Relaxed surfaces of MgBeTe2 (I-42d)

Miller indices refer to the conventional cell with roughly a = 6.1 Å, c = 11.8 Å. A slab's termination, or an adsorbate's site, needn't be the most stable one. Unless it was free, the lattice is the bulk crystal's, which may come from another functional.

A (102) slab with CO added as an adsorbate (Be10CMg10OTe20), relaxed in r2SCAN+rVV10 with the first 23 atoms held:
42
Lattice="6.1304 0 0 0 16.9332 0 0 0 23.1494" pbc="T T F"
Te 4.673 2.387 5.782
Te 4.883 6.323 5.939
Te 4.28 14.786 5.902
Te 4.511 10.256 6.135
Mg 5.8 0.018 6.499
Mg 5.795 12.617 6.53
Be 5.815 4.269 6.649
Be 5.825 8.366 6.69
Mg 3.211 2.062 8.119
Mg 3.209 6.257 8.149
Te 1.615 8.532 8.077
Te 1.887 12.592 8.148
Be 3.203 14.701 8.098
Be 3.15 10.471 8.155
Te 1.39 4.159 8.309
Te 1.687 16.657 8.327
Te 4.682 14.808 10.105
Be 0.119 16.732 10.24
Te 4.956 1.911 10.325
Te 4.387 10.378 10.325
Mg 0.09 12.491 10.281
Be 0.119 4.024 10.41
Mg 0.09 8.265 10.368
Te 4.681 5.946 10.546
Te 1.688 4.087 12.329
Te 1.387 16.599 12.327
Mg 3.228 1.74 12.527
Te 1.883 8.164 12.498
Be 3.14 10.291 12.493
Mg 3.216 14.515 12.482
Be 3.197 6.051 12.55
Te 1.609 12.235 12.582
Be 5.818 12.384 13.977
Mg 5.789 8.142 14.111
Mg 5.804 3.826 14.17
Be 6.06 16.495 14.263
Te 4.498 10.495 14.516
Te 4.847 14.414 14.713
Te 4.27 5.982 14.75
Te 4.658 1.468 14.886
C 1.01 16.448 15.624
O 1.642 16.391 16.559
